Relaxed structures: P3121 BaZnO2(0001) on P63/mmc MoTe2(0001)

2 cells of BaZnO2(0001) on 6 of MoTe2(0001), with [11-20] along [1-100]; the film is strained by +4.8% and +4.8% in the plane and −4.3% along its normal. The learned potential PET-MAD placed the film on the substrate, for up to three pairs of terminations. DFT then relaxed up to 6 Å on each side of the interface, with the rest of the substrate held and the rest of the film rigid, and the same atoms of each slab alone.

The strained slab of P3121 BaZnO2(0001) alone (18 Ba, 36 O and 18 Zn atoms), relaxed in r2SCAN+rVV10:
72
Lattice="0 6.1415 0 -10.6375 0 0 0 0 32" pbc="T T F"
O -7.152 3.265 6.967
Zn -6.086 4.805 7.021
O -2.395 0.867 7.156
Zn -0.699 1.271 7.164
O -7.253 0.064 7.399
Ba -4.788 1.987 7.646
Ba -9.319 4.605 7.633
O -9.847 1.896 7.863
Zn -7.84 1.784 8.046
O -4.459 4.661 7.984
Zn -2.911 5.672 8.58
O -1.399 4.91 9.509
O -6.68 1.884 9.644
O -3.601 1.061 9.979
Ba -1.209 2.304 9.998
Ba -6.479 5.282 9.979
O -8.897 4.326 10.073
Zn -10.469 5.12 10.785
Zn -5.125 1.973 10.857
O -10.407 0.708 11.656
O -5.088 3.779 11.656
Ba -8.206 2.295 11.928
Ba -2.887 5.366 11.928
O -5.929 0.688 12.224
O -0.61 3.758 12.224
Zn -0.615 1.967 13.013
Zn -5.933 5.038 13.013
O -2.183 1.073 13.773
O -7.501 4.144 13.773
Ba -4.703 2.24 14.083
Ba -10.022 5.311 14.083
O -9.764 1.9 14.391
O -4.445 4.971 14.391
Zn -8.224 2.835 15.144
Zn -2.905 5.906 15.144
O -6.688 1.94 15.95
O -1.369 5.011 15.95
Ba -1.114 2.268 16.225
Ba -6.432 5.339 16.225
O -3.59 1.146 16.484
O -8.908 4.217 16.484
Zn -5.147 1.996 17.286
Zn -10.466 5.067 17.286
O -10.407 0.708 18.069
O -5.088 3.779 18.069
Ba -8.206 2.295 18.34
Ba -2.887 5.366 18.34
O -5.929 0.688 18.636
O -0.61 3.758 18.636
Zn -0.615 1.967 19.425
Zn -5.933 5.038 19.425
O -2.226 1.173 20.186
O -7.419 4.109 20.243
Ba -4.669 2.272 20.399
Ba -9.934 5.294 20.519
O -9.673 1.911 20.728
O -4.403 5.014 20.736
Zn -2.893 5.934 21.539
Zn -8.145 2.748 21.644
O -1.356 5.049 22.303
O -6.556 1.874 22.422
Ba -1.045 2.229 22.637
Ba -6.364 5.33 22.636
O -8.844 4.136 22.901
O -3.629 0.986 23.044
Zn -4.946 2.288 23.485
Zn -10.386 5.136 23.683
O -10.113 0.805 24.052
O -4.8 3.96 24.208
Ba -2.705 5.146 24.668
O -0.508 3.796 24.852
Ba -8.987 2.61 25.004

The interface (18 Ba, 24 Mo, 36 O, 48 Te and 18 Zn atoms), relaxed in r2SCAN+rVV10:
144
Lattice="0 6.1415 0 -10.6375 0 0 0 0 60.48" pbc="T T F"
Te -8.87 1.024 7.37
Te -5.324 1.024 7.37
Te -1.778 1.024 7.37
Te -7.097 4.094 7.37
Te -3.551 4.094 7.37
Te -0.005 4.094 7.37
Mo -7.099 2.048 9.159
Mo -3.553 2.048 9.159
Mo -0.007 2.048 9.159
Mo -8.871 5.119 9.159
Mo -5.326 5.119 9.159
Mo -1.78 5.119 9.159
Te -8.87 1.024 10.953
Te -5.325 1.024 10.953
Te -1.779 1.024 10.953
Te -7.098 4.094 10.953
Te -3.552 4.094 10.953
Te -0.006 4.094 10.953
Te -7.092 2.047 14.431
Te -3.546 2.047 14.431
Te 0 2.047 14.431
Te -8.865 5.118 14.431
Te -5.319 5.118 14.431
Te -1.773 5.118 14.431
Mo -8.865 1.024 16.226
Mo -5.319 1.024 16.226
Mo -1.773 1.024 16.226
Mo -7.092 4.094 16.226
Mo -3.546 4.094 16.226
Mo 0 4.094 16.226
Te -7.092 2.047 18.022
Te -3.546 2.047 18.022
Te 0 2.047 18.022
Te -8.865 5.118 18.022
Te -5.319 5.118 18.022
Te -1.773 5.118 18.022
Te -8.865 1.024 21.55
Te -5.319 1.024 21.55
Te -1.773 1.024 21.55
Te -7.092 4.094 21.55
Te -3.546 4.094 21.55
Te 0 4.094 21.55
Mo -7.092 2.047 23.346
Mo -3.546 2.047 23.346
Mo 0 2.047 23.346
Mo -8.865 5.118 23.346
Mo -5.319 5.118 23.346
Mo -1.773 5.118 23.346
Te -8.865 1.024 25.141
Te -5.319 1.024 25.141
Te -1.773 1.024 25.141
Te -7.092 4.094 25.141
Te -3.546 4.094 25.141
Te 0 4.094 25.141
Te -7.104 2.019 28.649
Te -3.551 2.021 28.641
Te -0.008 2.022 28.658
Te -8.878 5.087 28.66
Te -5.329 5.085 28.652
Te -1.778 5.088 28.657
Mo -8.872 0.993 30.449
Mo -5.324 0.999 30.43
Mo -1.786 0.999 30.445
Mo -7.105 4.062 30.45
Mo -3.553 4.06 30.447
Mo -0.01 4.064 30.46
Te -7.099 2.016 32.236
Te -3.536 2.029 32.237
Te -0.013 1.999 32.242
Te -8.868 5.093 32.248
Te -5.327 5.087 32.233
Te -1.798 5.098 32.243
O -2.557 2.474 35.21
Ba -5.004 1.228 35.345
Ba -0.281 3.848 35.458
O -8.75 2.679 35.826
O -3.663 5.641 36.175
Zn -3.317 3.824 36.33
Zn -8.724 0.999 36.556
O -10.027 5.86 37.047
O -4.809 2.86 37.262
Ba -2.002 0.951 37.429
Ba -7.283 4.059 37.477
O -7.069 0.618 37.609
O -1.627 3.713 37.752
Zn -5.527 1.486 38.522
Zn -0.137 4.651 38.554
O -3.996 0.638 39.398
O -9.252 3.731 39.35
Ba -3.684 4.041 39.542
Ba -8.996 0.996 39.686
O -6.256 2.841 39.857
O -0.818 6.022 39.882
Zn -2.425 0.712 40.681
Zn -7.743 3.783 40.681
O -2.366 2.494 41.463
O -7.684 5.565 41.463
Ba -5.484 1.011 41.735
Ba -0.165 4.082 41.735
O -8.525 2.474 42.031
O -3.207 5.545 42.031
Zn -8.53 0.683 42.82
Zn -3.211 3.754 42.82
O -4.779 2.86 43.58
O -10.098 5.931 43.58
Ba -1.981 0.956 43.89
Ba -7.3 4.027 43.89
O -7.042 0.616 44.198
O -1.723 3.687 44.198
Zn -5.502 1.551 44.952
Zn -0.183 4.622 44.952
O -3.965 0.656 45.757
O -9.284 3.727 45.757
Ba -9.029 0.984 46.032
Ba -3.71 4.055 46.032
O -6.186 2.933 46.291
O -0.867 6.003 46.291
Zn -2.425 0.712 47.094
Zn -7.743 3.783 47.094
O -2.366 2.494 47.876
O -7.684 5.565 47.876
Ba -5.484 1.011 48.148
Ba -0.165 4.082 48.148
O -8.525 2.474 48.444
O -3.207 5.545 48.444
Zn -8.515 0.671 49.25
Zn -3.176 3.814 49.319
O -4.766 3.073 50.019
Ba -1.776 1.003 50.114
Ba -7.165 3.98 50.139
O -10.044 5.903 50.097
O -6.956 0.589 50.451
O -1.61 3.611 50.591
Zn -0.111 4.378 51.523
Zn -5.818 0.514 52.06
O -9.221 3.354 52.121
O -3.827 0.604 52.282
Ba -8.855 0.693 52.467
Ba -4.361 3.341 52.494
O -6.447 4.962 52.745
Zn -2.314 0.001 52.946
O -0.619 5.742 52.909
O -6.509 2.017 53.1
Zn -7.603 3.545 53.085

The strained slab of P3121 BaZnO2(0001) alone (18 Ba, 36 O and 18 Zn atoms), relaxed in r2SCAN+rVV10:
72
Lattice="0 6.1415 0 -10.6375 0 0 0 0 32" pbc="T T F"
Ba -4.69 1.351 7.017
O -2.506 2.508 7.155
Ba -0.336 3.878 7.344
O -8.842 2.683 7.758
O -3.54 5.681 7.946
Zn -3.292 3.865 8.314
Zn -8.736 1.009 8.5
O -10.051 5.85 8.946
O -4.829 2.853 9.094
Ba -1.978 0.965 9.379
Ba -7.312 4.046 9.381
O -7.132 0.603 9.586
O -1.667 3.744 9.691
Zn -5.53 1.473 10.36
Zn -0.141 4.653 10.462
O -4.001 0.638 11.284
O -9.267 3.726 11.266
Ba -3.723 4.018 11.486
Ba -8.992 0.982 11.612
O -6.248 2.846 11.744
O -0.812 6.026 11.8
Zn -2.425 0.698 12.583
Zn -7.743 3.769 12.583
O -2.366 2.481 13.365
O -7.684 5.552 13.365
Ba -5.484 0.997 13.637
Ba -0.165 4.068 13.637
O -8.525 2.461 13.932
O -3.207 5.532 13.932
Zn -8.53 0.67 14.722
Zn -3.211 3.74 14.722
O -4.779 2.846 15.482
O -10.098 5.917 15.482
Ba -1.981 0.943 15.792
Ba -7.3 4.013 15.792
O -7.042 0.602 16.1
O -1.723 3.673 16.1
Zn -5.502 1.538 16.853
Zn -0.183 4.609 16.853
O -3.965 0.643 17.659
O -9.284 3.714 17.659
Ba -9.029 0.971 17.934
Ba -3.71 4.042 17.934
O -6.186 2.919 18.192
O -0.867 5.99 18.192
Zn -2.425 0.698 18.995
Zn -7.743 3.769 18.995
O -2.366 2.481 19.777
O -7.684 5.552 19.777
Ba -5.484 0.997 20.049
Ba -0.165 4.068 20.049
O -8.525 2.461 20.345
O -3.207 5.532 20.345
Zn -8.515 0.658 21.152
Zn -3.176 3.801 21.221
O -4.766 3.059 21.921
Ba -1.776 0.99 22.016
Ba -7.165 3.966 22.041
O -10.044 5.89 21.999
O -6.956 0.575 22.352
O -1.61 3.598 22.493
Zn -0.111 4.365 23.424
Zn -5.818 0.501 23.961
O -9.221 3.34 24.023
O -3.827 0.591 24.184
Ba -8.855 0.679 24.369
Ba -4.361 3.328 24.395
O -6.447 4.949 24.646
O -0.619 5.729 24.811
Zn -2.314 6.129 24.847
O -6.509 2.003 25.001
Zn -7.603 3.532 24.987

The interface (18 Ba, 24 Mo, 36 O, 48 Te and 18 Zn atoms), relaxed in r2SCAN+rVV10:
144
Lattice="0 6.1415 0 -10.6375 0 0 0 0 60.48" pbc="T T F"
Te -8.87 1.024 6.936
Te -5.324 1.024 6.936
Te -1.778 1.024 6.936
Te -7.097 4.094 6.936
Te -3.551 4.094 6.936
Te -0.005 4.094 6.936
Mo -7.099 2.048 8.726
Mo -3.553 2.048 8.726
Mo -0.007 2.048 8.726
Mo -8.871 5.119 8.726
Mo -5.326 5.119 8.726
Mo -1.78 5.119 8.726
Te -8.87 1.024 10.519
Te -5.325 1.024 10.519
Te -1.779 1.024 10.519
Te -7.098 4.094 10.519
Te -3.552 4.094 10.519
Te -0.006 4.094 10.519
Te -7.092 2.047 13.997
Te -3.546 2.047 13.997
Te 0 2.047 13.997
Te -8.865 5.118 13.997
Te -5.319 5.118 13.997
Te -1.773 5.118 13.997
Mo -8.865 1.024 15.793
Mo -5.319 1.024 15.793
Mo -1.773 1.024 15.793
Mo -7.092 4.094 15.793
Mo -3.546 4.094 15.793
Mo 0 4.094 15.793
Te -7.092 2.047 17.588
Te -3.546 2.047 17.588
Te 0 2.047 17.588
Te -8.865 5.118 17.588
Te -5.319 5.118 17.588
Te -1.773 5.118 17.588
Te -8.865 1.024 21.117
Te -5.319 1.024 21.117
Te -1.773 1.024 21.117
Te -7.092 4.094 21.117
Te -3.546 4.094 21.117
Te 0 4.094 21.117
Mo -7.092 2.047 22.912
Mo -3.546 2.047 22.912
Mo 0 2.047 22.912
Mo -8.865 5.118 22.912
Mo -5.319 5.118 22.912
Mo -1.773 5.118 22.912
Te -8.865 1.024 24.708
Te -5.319 1.024 24.708
Te -1.773 1.024 24.708
Te -7.092 4.094 24.708
Te -3.546 4.094 24.708
Te 0 4.094 24.708
Te -10.61 2.025 28.179
Te -7.067 2.029 28.206
Te -3.562 2.034 28.18
Te -8.834 5.096 28.192
Te -5.319 5.104 28.209
Te -1.773 5.092 28.175
Mo -1.781 1.017 29.945
Mo -8.832 0.999 29.988
Mo -5.305 1.004 30.009
Mo -10.619 4.081 29.964
Mo -7.077 4.065 30.007
Mo -3.549 4.07 29.986
Te -10.634 2 31.724
Te -1.78 5.128 31.718
Te -7.077 2.02 31.813
Te -3.523 2.035 31.795
Te -8.851 5.1 31.785
Te -5.301 5.091 31.81
Ba -0.41 3.896 34.663
O -2.844 5.108 34.682
O -9.013 2.491 35.009
Zn -3.758 3.81 35.45
Zn -8.834 0.808 35.689
O -10.163 5.665 36.248
O -4.886 2.741 36.342
Ba -2.212 0.679 36.531
Ba -7.444 3.816 36.519
O -7.307 0.373 36.858
O -1.723 3.273 36.857
Zn -5.683 1.237 37.478
Zn -0.296 4.313 37.665
O -4.125 0.356 38.351
O -9.388 3.457 38.463
Ba -3.798 3.681 38.686
Ba -9.183 0.69 38.767
O -6.322 2.578 38.936
O -1.051 5.684 38.924
Zn -2.607 0.399 39.735
Zn -7.849 3.476 39.744
O -2.516 2.192 40.536
O -7.834 5.262 40.536
Ba -5.634 0.708 40.808
Ba -0.315 3.779 40.808
O -8.675 2.171 41.104
O -3.357 5.242 41.104
Zn -8.68 0.38 41.893
Zn -3.361 3.451 41.893
O -4.929 2.557 42.653
O -10.248 5.628 42.653
Ba -2.131 0.653 42.963
Ba -7.45 3.724 42.963
O -7.192 0.313 43.271
O -1.873 3.384 43.271
Zn -5.652 1.248 44.025
Zn -0.333 4.319 44.025
O -4.115 0.353 44.83
O -9.434 3.424 44.83
Ba -9.179 0.682 45.105
Ba -3.86 3.752 45.105
O -6.336 2.63 45.364
O -1.017 5.701 45.364
Zn -2.575 0.409 46.167
Zn -7.893 3.48 46.167
O -2.516 2.192 46.949
O -7.834 5.262 46.949
Ba -5.634 0.708 47.221
Ba -0.315 3.779 47.221
O -8.675 2.171 47.516
O -3.357 5.242 47.516
Zn -8.68 0.38 48.305
Zn -3.361 3.451 48.305
O -4.874 2.564 49.134
O -10.234 5.655 49.076
Ba -2.075 0.631 49.327
Ba -7.347 3.744 49.279
O -7.151 0.362 49.586
O -1.796 3.416 49.681
Zn -5.631 1.194 50.451
Zn -0.263 4.332 50.553
O -9.268 3.476 51.182
O -4.212 0.181 51.274
Ba -9.107 0.744 51.523
Ba -3.739 3.745 51.518
O -1.081 5.855 51.661
O -6.436 2.549 51.834
Zn -7.726 3.917 52.312
Zn -2.347 0.73 52.48
O -7.442 5.581 52.986
O -3.236 2.023 53.325
Ba -5.542 0.93 53.569

The strained slab of P3121 BaZnO2(0001) alone (18 Ba, 36 O and 18 Zn atoms), relaxed in r2SCAN+rVV10:
72
Lattice="0 6.1415 0 -10.6375 0 0 0 0 33.6" pbc="T T F"
Ba -0.376 3.994 7.238
O -2.679 5.104 7.469
O -9.098 2.521 7.827
Zn -3.553 3.803 8.328
Zn -8.834 0.85 8.503
O -10.114 5.619 8.959
O -4.828 2.801 9.15
Ba -2.162 0.674 9.313
Ba -7.444 3.832 9.304
O -1.711 3.271 9.524
O -7.297 0.417 9.646
Zn -5.649 1.277 10.25
Zn -0.273 4.273 10.357
O -4.114 0.358 11.134
O -9.385 3.451 11.24
Ba -3.804 3.694 11.491
Ba -9.177 0.67 11.558
O -6.295 2.594 11.722
O -1.04 5.654 11.657
Zn -2.579 0.392 12.497
Zn -7.835 3.468 12.515
O -2.489 2.185 13.304
O -7.807 5.255 13.304
Ba -5.607 0.701 13.575
Ba -0.288 3.772 13.575
O -8.648 2.164 13.871
O -3.329 5.235 13.871
Zn -8.653 0.373 14.66
Zn -3.334 3.444 14.66
O -4.902 2.55 15.42
O -10.221 5.621 15.42
Ba -2.104 0.646 15.731
Ba -7.423 3.717 15.731
O -7.165 0.306 16.038
O -1.846 3.377 16.038
Zn -5.624 1.242 16.792
Zn -0.306 4.312 16.792
O -4.088 0.347 17.597
O -9.407 3.417 17.597
Ba -9.152 0.675 17.872
Ba -3.833 3.745 17.872
O -6.309 2.623 18.131
O -0.99 5.694 18.131
Zn -2.547 0.402 18.934
Zn -7.866 3.473 18.934
O -2.489 2.185 19.716
O -7.807 5.255 19.716
Ba -5.607 0.701 19.988
Ba -0.288 3.772 19.988
O -8.648 2.164 20.284
O -3.329 5.235 20.284
Zn -8.653 0.373 21.073
Zn -3.334 3.444 21.073
O -10.207 5.648 21.843
O -4.847 2.557 21.901
Ba -7.32 3.737 22.047
Ba -2.048 0.624 22.095
O -7.124 0.355 22.353
O -1.768 3.41 22.448
Zn -5.604 1.188 23.218
Zn -0.236 4.325 23.321
O -9.24 3.469 23.949
O -4.185 0.174 24.041
Ba -9.08 0.737 24.291
Ba -3.712 3.739 24.285
O -1.054 5.848 24.428
O -6.409 2.542 24.601
Zn -7.699 3.91 25.079
Zn -2.32 0.723 25.247
O -7.415 5.574 25.754
O -3.209 2.016 26.093
Ba -5.514 0.924 26.336
